Relaxed structures from a DFT study of these cases:
- SiH4 adsorbed on dried amorphous SiO2, with strained, exposed Si and 1.4 free OH per nm²
- the reaction SiH4 → SiH3* + H* (opening one of the surface's Si-O bonds) on dried amorphous SiO2, with strained, exposed Si and 1.4 free OH per nm²
- the reaction SiH4 → SiH3* + H* on dried amorphous SiO2, with strained, exposed Si and 1.4 free OH per nm²

They can include metastable forms and reference structures, such as a clean host or a free molecule. Learned potentials proposed many of the starting structures, and made any amorphous part.

A slab (H12O58Si30), relaxed in r2SCAN+rVV10 with the first 34 atoms held:
100
Lattice="12.0481 0 0 -0.1842 12.0409 0 0 0 27.5" pbc="T T F"
H 6.495 8.504 6
H 1.397 2.37 6.221
H 5.891 4.253 6.189
H 11.44 11.547 6.236
O 0.269 11.59 6.618
O 0.771 2.226 6.933
O 8.161 3.645 7.092
H 10.634 4.226 7.212
Si 6.606 3.958 7.436
Si 6.571 8.685 7.449
Si 0.771 0.764 7.654
O 7.192 10.182 7.744
H 2.94 4.14 7.884
Si 9.444 3.98 8.027
O 5.941 2.668 8.148
O 7.549 7.546 8.092
O 5.076 8.57 8.086
O 2.237 0.405 8.21
O 6.488 5.182 8.481
O 9.145 0.083 8.704
O 11.695 0.874 8.784
O 9.067 5.368 8.81
O 3.884 10.753 8.875
O 9.703 2.679 8.951
Si 7.654 6.183 8.968
Si 7.948 10.878 9
Si 3.326 0.06 9.346
Si 10.2 1.178 9.301
Si 4.285 9.267 9.312
O 8.806 9.659 9.647
O 2.968 8.441 9.835
O 6.863 11.426 10.101
O 5.329 9.28 10.562
O 2.308 11.819 10.685
Si 2.98 4.295 9.355
O 3.076 5.887 9.519
Si 5.342 2.505 9.635
O 4.485 1.141 9.652
O 4.334 3.696 10.007
O 1.746 3.649 10.21
O 6.593 2.646 10.647
O 7.393 6.403 10.552
Si 2.867 7.04 10.602
O 10.466 1.077 10.869
O 1.408 6.795 11.269
Si 9.11 9.527 11.277
O 9.172 3.245 11.54
O 4.098 7.122 11.667
O 10.525 10.167 11.727
Si 7.07 11.624 11.681
Si 7.737 2.518 11.757
Si 1.369 3.323 11.766
O 9.015 7.996 11.785
O 8.116 0.938 11.856
Si 10.458 2.297 11.924
O 11.811 3.16 11.879
Si 7.741 7.005 12.013
Si 5.053 8.419 11.955
O 7.954 10.338 12.084
Si 2.03 0.294 12.162
O 2.094 1.934 12.226
O 6.457 7.869 12.525
O 0.315 11.909 12.499
O 5.791 11.926 12.642
O 1.784 4.63 12.684
Si 1.203 6.172 12.755
O 4.317 9.388 13.011
Si 11.335 10.759 13.012
O 8.073 5.894 13.144
O 7.224 2.972 13.192
O 10.211 1.588 13.334
O 11.742 6.125 13.344
O 2.827 11.639 13.254
O 0.217 9.552 13.564
O 1.946 7.308 13.68
H 4.676 4.383 14.018
Si 3.611 10.437 14.022
O 10.254 11.325 14.144
Si 9.331 0.521 14.23
Si 6.26 0.081 14.276
O 7.692 11.71 14.316
Si 1.202 8.579 14.416
Si 7.54 2.65 14.755
Si 8.262 5.688 14.765
Si 11.403 6.341 14.946
O 2.472 9.558 14.865
O 4.856 11.171 14.863
O 6.251 1.58 14.981
H 3.095 2.825 15.017
O 9.796 6.171 15.102
O 8.815 1.738 15.246
Si 3.899 4.05 15.234
O 7.853 4.17 15.277
O 0.108 7.772 15.373
H 2.984 5.182 15.547
H 7.301 7.568 15.508
O 7.226 6.616 15.592
O -0.019 5.158 15.857
H 0.909 5.213 16.095
H 4.811 3.861 16.386

A slab (H12O58Si30), relaxed in r2SCAN+rVV10 with the first 34 atoms held:
100
Lattice="12.0481 0 0 -0.1842 12.0409 0 0 0 27.5" pbc="T T F"
H 6.495 8.504 6
H 1.397 2.37 6.221
H 5.891 4.253 6.189
H 11.44 11.547 6.236
O 0.269 11.59 6.618
O 0.771 2.226 6.933
O 8.161 3.645 7.092
H 10.634 4.226 7.212
Si 6.606 3.958 7.436
Si 6.571 8.685 7.449
Si 0.771 0.764 7.654
O 7.192 10.182 7.744
H 2.94 4.14 7.884
Si 9.444 3.98 8.027
O 5.941 2.668 8.148
O 7.549 7.546 8.092
O 5.076 8.57 8.086
O 2.237 0.405 8.21
O 6.488 5.182 8.481
O 9.145 0.083 8.704
O 11.695 0.874 8.784
O 9.067 5.368 8.81
O 3.884 10.753 8.875
O 9.703 2.679 8.951
Si 7.654 6.183 8.968
Si 7.948 10.878 9
Si 3.326 0.06 9.346
Si 10.2 1.178 9.301
Si 4.285 9.267 9.312
O 8.806 9.659 9.647
O 2.968 8.441 9.835
O 6.863 11.426 10.101
O 5.329 9.28 10.562
O 2.308 11.819 10.685
Si 2.923 4.275 9.375
Si 5.336 2.523 9.635
O 3.011 5.867 9.568
O 4.498 1.139 9.662
O 4.288 3.679 10.008
O 1.687 3.611 10.237
O 7.394 6.446 10.54
O 6.614 2.763 10.606
Si 2.862 7.049 10.633
O 10.426 1.025 10.887
Si 9.224 9.547 11.223
O 1.435 6.822 11.366
O 10.749 10.023 11.446
O 9.236 3.216 11.678
O 4.119 7.136 11.672
Si 7.155 11.655 11.668
O 8.048 1.038 11.824
Si 7.728 2.608 11.751
Si 1.345 3.26 11.807
O 9.047 8.042 11.772
O 11.816 2.966 12.045
Si 7.755 7.086 11.977
Si 5.058 8.444 11.956
Si 10.425 2.139 12.061
O 8.194 10.486 12.069
Si 2.085 0.283 12.173
O 2.157 1.915 12.25
O 6.485 7.949 12.508
O 0.372 11.867 12.467
O 1.749 4.578 12.702
O 5.906 11.827 12.69
Si 1.227 6.128 12.823
Si 11.517 10.553 12.776
O 4.338 9.392 13.035
O 7.14 3.16 13.127
O 8.069 5.974 13.098
O 0.496 9.395 13.249
O 2.887 11.65 13.27
O 11.747 6.12 13.376
O 10.118 1.396 13.479
O 2.023 7.173 13.813
O 10.356 10.903 13.862
Si 3.669 10.456 14.052
Si 6.347 0.108 14.3
Si 9.615 0.112 14.394
Si 1.295 8.537 14.374
O 7.79 11.823 14.467
Si 7.296 2.947 14.712
Si 8.172 5.919 14.724
O 6.222 1.662 14.879
Si 11.368 6.437 14.949
O 2.52 9.554 14.877
O 4.919 11.202 14.889
O 9.756 6.164 15.097
O 7.389 4.529 15.202
O 0.051 7.901 15.284
H 6.472 7.166 15.45
O 8.603 2.37 15.479
O 7.431 7.152 15.463
H 10.052 0.298 15.777
O 0.08 5.424 15.963
H 11.77 4.537 16.057
H 11.009 2.77 16.186
Si 9.619 2.756 16.713
H 9.299 4.097 17.25
H 9.508 1.74 17.779

A slab (H12O58Si30), relaxed in r2SCAN+rVV10 with the first 34 atoms held:
100
Lattice="12.0481 0 0 -0.1842 12.0409 0 0 0 27.5" pbc="T T F"
H 6.495 8.504 6
H 1.397 2.37 6.221
H 5.891 4.253 6.189
H 11.44 11.547 6.236
O 0.269 11.59 6.618
O 0.771 2.226 6.933
O 8.161 3.645 7.092
H 10.634 4.226 7.212
Si 6.606 3.958 7.436
Si 6.571 8.685 7.449
Si 0.771 0.764 7.654
O 7.192 10.182 7.744
H 2.94 4.14 7.884
Si 9.444 3.98 8.027
O 5.941 2.668 8.148
O 7.549 7.546 8.092
O 5.076 8.57 8.086
O 2.237 0.405 8.21
O 6.488 5.182 8.481
O 9.145 0.083 8.704
O 11.695 0.874 8.784
O 9.067 5.368 8.81
O 3.884 10.753 8.875
O 9.703 2.679 8.951
Si 7.654 6.183 8.968
Si 7.948 10.878 9
Si 3.326 0.06 9.346
Si 10.2 1.178 9.301
Si 4.285 9.267 9.312
O 8.806 9.659 9.647
O 2.968 8.441 9.835
O 6.863 11.426 10.101
O 5.329 9.28 10.562
O 2.308 11.819 10.685
Si 2.981 4.296 9.355
O 3.076 5.888 9.52
Si 5.342 2.505 9.636
O 4.485 1.142 9.652
O 4.336 3.697 10.006
O 1.747 3.648 10.208
O 6.594 2.643 10.649
O 7.39 6.406 10.55
Si 2.864 7.04 10.604
O 10.467 1.078 10.87
O 1.407 6.79 11.272
Si 9.111 9.528 11.276
O 9.174 3.246 11.536
O 4.097 7.123 11.668
O 10.526 10.169 11.725
Si 7.071 11.624 11.681
Si 7.739 2.517 11.757
Si 1.374 3.326 11.766
O 9.015 7.997 11.784
O 8.12 0.937 11.857
Si 10.46 2.3 11.921
O 11.814 3.161 11.883
Si 7.739 7.009 12.009
Si 5.05 8.421 11.956
O 7.954 10.338 12.085
Si 2.031 0.296 12.161
O 2.097 1.936 12.225
O 6.456 7.872 12.527
O 0.313 11.918 12.496
O 5.792 11.928 12.641
O 1.787 4.631 12.683
Si 1.206 6.171 12.763
O 4.317 9.39 13.013
Si 11.337 10.765 13.008
O 8.071 5.894 13.136
O 7.234 2.971 13.194
O 10.212 1.601 13.337
O 2.826 11.64 13.254
O 11.742 6.114 13.353
O 0.22 9.563 13.565
O 1.939 7.322 13.674
H 4.772 4.269 13.871
Si 3.609 10.438 14.024
O 10.254 11.333 14.138
Si 9.329 0.524 14.225
Si 6.259 0.082 14.275
O 7.692 11.713 14.315
Si 1.199 8.584 14.418
Si 7.538 2.65 14.758
Si 8.253 5.691 14.756
Si 11.401 6.356 14.95
O 2.47 9.563 14.869
O 4.856 11.172 14.863
O 6.255 1.578 14.983
H 3.076 3.033 15.081
Si 4.01 4.183 15.142
O 9.788 6.165 15.101
O 8.819 1.739 15.25
O 7.872 4.168 15.278
H 3.258 5.439 15.36
H 7.189 7.553 15.406
O 0.091 7.784 15.365
O 7.206 6.61 15.577
O 0.089 5.255 15.886
H 11.704 4.408 16.004
H 4.962 3.981 16.262

A slab (H12O58Si30), relaxed in r2SCAN+rVV10 with the first 34 atoms held:
100
Lattice="12.0481 0 0 -0.1842 12.0409 0 0 0 27.5" pbc="T T F"
H 6.495 8.504 6
H 1.397 2.37 6.221
H 5.891 4.253 6.189
H 11.44 11.547 6.236
O 0.269 11.59 6.618
O 0.771 2.226 6.933
O 8.161 3.645 7.092
H 10.634 4.226 7.212
Si 6.606 3.958 7.436
Si 6.571 8.685 7.449
Si 0.771 0.764 7.654
O 7.192 10.182 7.744
H 2.94 4.14 7.884
Si 9.444 3.98 8.027
O 5.941 2.668 8.148
O 7.549 7.546 8.092
O 5.076 8.57 8.086
O 2.237 0.405 8.21
O 6.488 5.182 8.481
O 9.145 0.083 8.704
O 11.695 0.874 8.784
O 9.067 5.368 8.81
O 3.884 10.753 8.875
O 9.703 2.679 8.951
Si 7.654 6.183 8.968
Si 7.948 10.878 9
Si 3.326 0.06 9.346
Si 10.2 1.178 9.301
Si 4.285 9.267 9.312
O 8.806 9.659 9.647
O 2.968 8.441 9.835
O 6.863 11.426 10.101
O 5.329 9.28 10.562
O 2.308 11.819 10.685
Si 2.924 4.276 9.375
Si 5.336 2.522 9.635
O 3.014 5.868 9.569
O 4.498 1.138 9.662
O 4.288 3.678 10.008
O 1.687 3.612 10.237
O 7.395 6.446 10.54
O 6.614 2.761 10.608
Si 2.867 7.05 10.635
O 10.425 1.024 10.887
Si 9.227 9.547 11.222
O 1.439 6.821 11.367
O 10.751 10.027 11.444
O 9.236 3.215 11.679
O 4.125 7.136 11.672
Si 7.156 11.655 11.668
O 8.048 1.037 11.829
Si 7.727 2.608 11.754
Si 1.345 3.261 11.807
O 9.052 8.042 11.774
O 11.816 2.965 12.045
Si 7.754 7.089 11.974
Si 5.06 8.446 11.959
Si 10.425 2.139 12.06
O 8.196 10.487 12.069
Si 2.087 0.284 12.174
O 2.157 1.916 12.25
O 6.497 7.971 12.5
O 0.373 11.868 12.47
O 1.746 4.578 12.703
O 5.908 11.825 12.691
Si 1.227 6.129 12.824
Si 11.519 10.554 12.775
O 4.333 9.398 13.03
O 7.143 3.161 13.13
O 8.065 5.986 13.103
O 0.494 9.394 13.248
O 2.889 11.653 13.273
O 11.744 6.122 13.373
O 10.119 1.393 13.478
O 2.019 7.173 13.814
O 10.354 10.898 13.862
Si 3.668 10.455 14.053
Si 6.346 0.106 14.3
Si 9.615 0.112 14.393
Si 1.295 8.538 14.374
O 7.79 11.809 14.473
Si 7.302 2.945 14.715
Si 8.151 5.921 14.729
O 6.227 1.659 14.878
Si 11.361 6.446 14.944
O 2.516 9.559 14.876
O 4.921 11.2 14.89
O 9.741 6.212 15.091
O 7.413 4.52 15.208
O 0.046 7.907 15.283
O 8.604 2.353 15.482
O 7.269 7.049 15.481
H 7.613 7.943 15.512
H 10.054 0.292 15.775
H 11.76 4.533 16.033
O 0.055 5.428 15.963
H 11.019 2.759 16.16
Si 9.634 2.748 16.703
H 9.323 4.092 17.235
H 9.535 1.739 17.775

A slab (H12O58Si30), relaxed in r2SCAN+rVV10 with the first 34 atoms held:
100
Lattice="12.0481 0 0 -0.1842 12.0409 0 0 0 27.5" pbc="T T F"
H 6.495 8.504 6
H 1.397 2.37 6.221
H 5.891 4.253 6.189
H 11.44 11.547 6.236
O 0.269 11.59 6.618
O 0.771 2.226 6.933
O 8.161 3.645 7.092
H 10.634 4.226 7.212
Si 6.606 3.958 7.436
Si 6.571 8.685 7.449
Si 0.771 0.764 7.654
O 7.192 10.182 7.744
H 2.94 4.14 7.884
Si 9.444 3.98 8.027
O 5.941 2.668 8.148
O 7.549 7.546 8.092
O 5.076 8.57 8.086
O 2.237 0.405 8.21
O 6.488 5.182 8.481
O 9.145 0.083 8.704
O 11.695 0.874 8.784
O 9.067 5.368 8.81
O 3.884 10.753 8.875
O 9.703 2.679 8.951
Si 7.654 6.183 8.968
Si 7.948 10.878 9
Si 3.326 0.06 9.346
Si 10.2 1.178 9.301
Si 4.285 9.267 9.312
O 8.806 9.659 9.647
O 2.968 8.441 9.835
O 6.863 11.426 10.101
O 5.329 9.28 10.562
O 2.308 11.819 10.685
Si 2.979 4.293 9.355
O 3.064 5.885 9.525
Si 5.341 2.506 9.635
O 4.484 1.142 9.652
O 4.336 3.699 10.005
O 1.746 3.633 10.2
O 6.594 2.643 10.647
O 7.39 6.405 10.551
Si 2.86 7.042 10.606
O 10.463 1.075 10.869
O 1.404 6.8 11.28
Si 9.112 9.528 11.276
O 9.172 3.245 11.543
O 4.097 7.123 11.666
O 10.529 10.164 11.727
Si 7.07 11.624 11.682
Si 7.735 2.52 11.759
Si 1.373 3.32 11.761
O 9.014 7.997 11.783
O 8.115 0.94 11.864
Si 10.459 2.296 11.921
O 11.813 3.156 11.878
Si 7.739 7.009 12.009
Si 5.051 8.42 11.956
O 7.957 10.341 12.085
Si 2.032 0.292 12.163
O 2.095 1.931 12.229
O 6.457 7.872 12.527
O 0.316 11.91 12.499
O 5.793 11.925 12.644
O 1.789 4.627 12.667
Si 1.211 6.164 12.765
O 4.318 9.387 13.014
Si 11.339 10.757 13.011
O 8.073 5.896 13.138
O 7.22 2.979 13.193
O 10.218 1.593 13.336
O 2.829 11.636 13.254
O 11.752 6.103 13.364
O 0.223 9.553 13.566
O 1.949 7.31 13.682
Si 3.612 10.435 14.026
H 4.922 5.284 14.069
O 10.255 11.327 14.14
Si 9.33 0.52 14.224
Si 6.26 0.082 14.279
O 7.694 11.711 14.319
Si 1.206 8.577 14.421
Si 7.535 2.652 14.754
Si 8.262 5.691 14.756
O 2.473 9.561 14.869
O 4.858 11.171 14.865
O 6.256 1.579 14.984
Si 11.409 6.35 14.959
O 9.796 6.16 15.101
O 8.819 1.744 15.242
O 7.868 4.171 15.276
H 2.918 4.931 15.371
Si 4.301 5.461 15.406
H 7.233 7.567 15.427
O 0.1 7.779 15.371
O 7.232 6.622 15.588
H 4.264 6.9 15.759
O 0.083 5.255 15.91
H 11.693 4.411 16.033
H 5.078 4.705 16.416

A slab (H12O58Si30), relaxed in r2SCAN+rVV10 with the first 34 atoms held:
100
Lattice="12.0481 0 0 -0.1842 12.0409 0 0 0 27.5" pbc="T T F"
H 6.495 8.504 6
H 1.397 2.37 6.221
H 5.891 4.253 6.189
H 11.44 11.547 6.236
O 0.269 11.59 6.618
O 0.771 2.226 6.933
O 8.161 3.645 7.092
H 10.634 4.226 7.212
Si 6.606 3.958 7.436
Si 6.571 8.685 7.449
Si 0.771 0.764 7.654
O 7.192 10.182 7.744
H 2.94 4.14 7.884
Si 9.444 3.98 8.027
O 5.941 2.668 8.148
O 7.549 7.546 8.092
O 5.076 8.57 8.086
O 2.237 0.405 8.21
O 6.488 5.182 8.481
O 9.145 0.083 8.704
O 11.695 0.874 8.784
O 9.067 5.368 8.81
O 3.884 10.753 8.875
O 9.703 2.679 8.951
Si 7.654 6.183 8.968
Si 7.948 10.878 9
Si 3.326 0.06 9.346
Si 10.2 1.178 9.301
Si 4.285 9.267 9.312
O 8.806 9.659 9.647
O 2.968 8.441 9.835
O 6.863 11.426 10.101
O 5.329 9.28 10.562
O 2.308 11.819 10.685
Si 2.923 4.275 9.375
Si 5.336 2.523 9.635
O 3.012 5.868 9.568
O 4.498 1.139 9.661
O 4.287 3.679 10.008
O 1.687 3.612 10.237
O 7.394 6.446 10.541
O 6.613 2.763 10.607
Si 2.862 7.049 10.633
O 10.427 1.026 10.887
Si 9.224 9.547 11.224
O 1.435 6.822 11.366
O 10.748 10.024 11.446
O 9.236 3.217 11.675
O 4.119 7.136 11.673
Si 7.155 11.656 11.668
O 8.049 1.038 11.823
Si 7.728 2.608 11.75
Si 1.345 3.261 11.806
O 9.047 8.042 11.773
O 11.816 2.968 12.045
Si 7.755 7.086 11.978
Si 5.058 8.444 11.956
Si 10.425 2.141 12.06
O 8.192 10.486 12.069
Si 2.084 0.284 12.172
O 2.157 1.916 12.25
O 6.484 7.949 12.508
O 0.371 11.869 12.466
O 1.75 4.579 12.702
O 5.906 11.829 12.69
Si 1.227 6.128 12.823
Si 11.515 10.556 12.776
O 4.337 9.393 13.035
O 7.144 3.159 13.128
O 8.069 5.975 13.1
O 0.494 9.397 13.25
O 2.886 11.65 13.27
O 11.746 6.12 13.376
O 10.117 1.4 13.479
O 2.022 7.174 13.811
O 10.354 10.907 13.86
Si 3.668 10.457 14.052
Si 6.346 0.109 14.299
Si 9.613 0.116 14.394
Si 1.294 8.538 14.373
O 7.789 11.826 14.467
Si 7.295 2.947 14.712
Si 8.172 5.919 14.725
O 6.219 1.663 14.878
Si 11.368 6.437 14.949
O 2.519 9.555 14.876
O 4.918 11.203 14.889
O 9.757 6.162 15.099
O 7.388 4.529 15.202
O 0.049 7.902 15.283
O 8.599 2.368 15.483
H 6.472 7.157 15.465
O 7.431 7.15 15.466
H 10.051 0.3 15.776
O 0.082 5.426 15.962
H 11.77 4.54 16.063
H 10.997 2.782 16.208
Si 9.604 2.751 16.727
H 9.263 4.081 17.276
H 9.5 1.721 17.78

A slab (H12O58Si30), relaxed in r2SCAN+rVV10 with the first 34 atoms held:
100
Lattice="12.0481 0 0 -0.1842 12.0409 0 0 0 27.5" pbc="T T F"
H 6.495 8.504 6
H 1.397 2.37 6.221
H 5.891 4.253 6.189
H 11.44 11.547 6.236
O 0.269 11.59 6.618
O 0.771 2.226 6.933
O 8.161 3.645 7.092
H 10.634 4.226 7.212
Si 6.606 3.958 7.436
Si 6.571 8.685 7.449
Si 0.771 0.764 7.654
O 7.192 10.182 7.744
H 2.94 4.14 7.884
Si 9.444 3.98 8.027
O 5.941 2.668 8.148
O 7.549 7.546 8.092
O 5.076 8.57 8.086
O 2.237 0.405 8.21
O 6.488 5.182 8.481
O 9.145 0.083 8.704
O 11.695 0.874 8.784
O 9.067 5.368 8.81
O 3.884 10.753 8.875
O 9.703 2.679 8.951
Si 7.654 6.183 8.968
Si 7.948 10.878 9
Si 3.326 0.06 9.346
Si 10.2 1.178 9.301
Si 4.285 9.267 9.312
O 8.806 9.659 9.647
O 2.968 8.441 9.835
O 6.863 11.426 10.101
O 5.329 9.28 10.562
O 2.308 11.819 10.685
Si 2.978 4.295 9.356
O 3.068 5.888 9.525
Si 5.341 2.507 9.635
O 4.484 1.143 9.653
O 4.335 3.699 10.005
O 1.747 3.642 10.211
O 6.592 2.647 10.649
O 7.392 6.406 10.551
Si 2.863 7.042 10.609
O 10.465 1.077 10.869
O 1.41 6.797 11.286
Si 9.112 9.53 11.277
O 9.172 3.247 11.54
O 4.099 7.125 11.668
O 10.527 10.17 11.729
Si 7.07 11.625 11.681
Si 7.736 2.52 11.758
Si 1.373 3.324 11.77
O 9.016 7.999 11.784
O 8.115 0.94 11.856
Si 10.458 2.298 11.921
O 11.814 3.157 11.882
Si 7.742 7.009 12.01
Si 5.052 8.422 11.957
O 7.956 10.341 12.085
Si 2.031 0.293 12.16
O 2.098 1.933 12.23
O 6.459 7.873 12.527
O 0.313 11.918 12.497
O 5.793 11.927 12.645
O 1.789 4.627 12.684
Si 1.211 6.166 12.773
O 4.32 9.39 13.016
Si 11.339 10.763 13.012
O 8.074 5.897 13.14
O 7.224 2.975 13.194
O 10.207 1.593 13.332
O 2.829 11.637 13.25
O 11.747 6.11 13.36
O 0.228 9.561 13.56
O 1.945 7.31 13.694
Si 3.61 10.438 14.026
O 10.257 11.33 14.144
Si 9.331 0.521 14.228
Si 6.26 0.084 14.279
O 7.693 11.714 14.318
Si 1.201 8.582 14.423
H 0.484 2.52 14.81
Si 7.538 2.65 14.756
Si 8.256 5.691 14.761
O 2.473 9.563 14.87
O 4.855 11.175 14.866
O 6.258 1.579 14.988
Si 11.406 6.355 14.957
O 9.796 6.149 15.106
O 8.822 1.744 15.248
O 7.855 4.17 15.28
H 2.809 2.186 15.42
H 7.216 7.565 15.41
O 0.085 7.792 15.367
O 7.224 6.623 15.585
H 1.197 0.385 15.664
Si 1.409 1.851 15.759
O 0.106 5.271 15.902
H 11.756 4.401 15.982
H 1.086 2.304 17.133
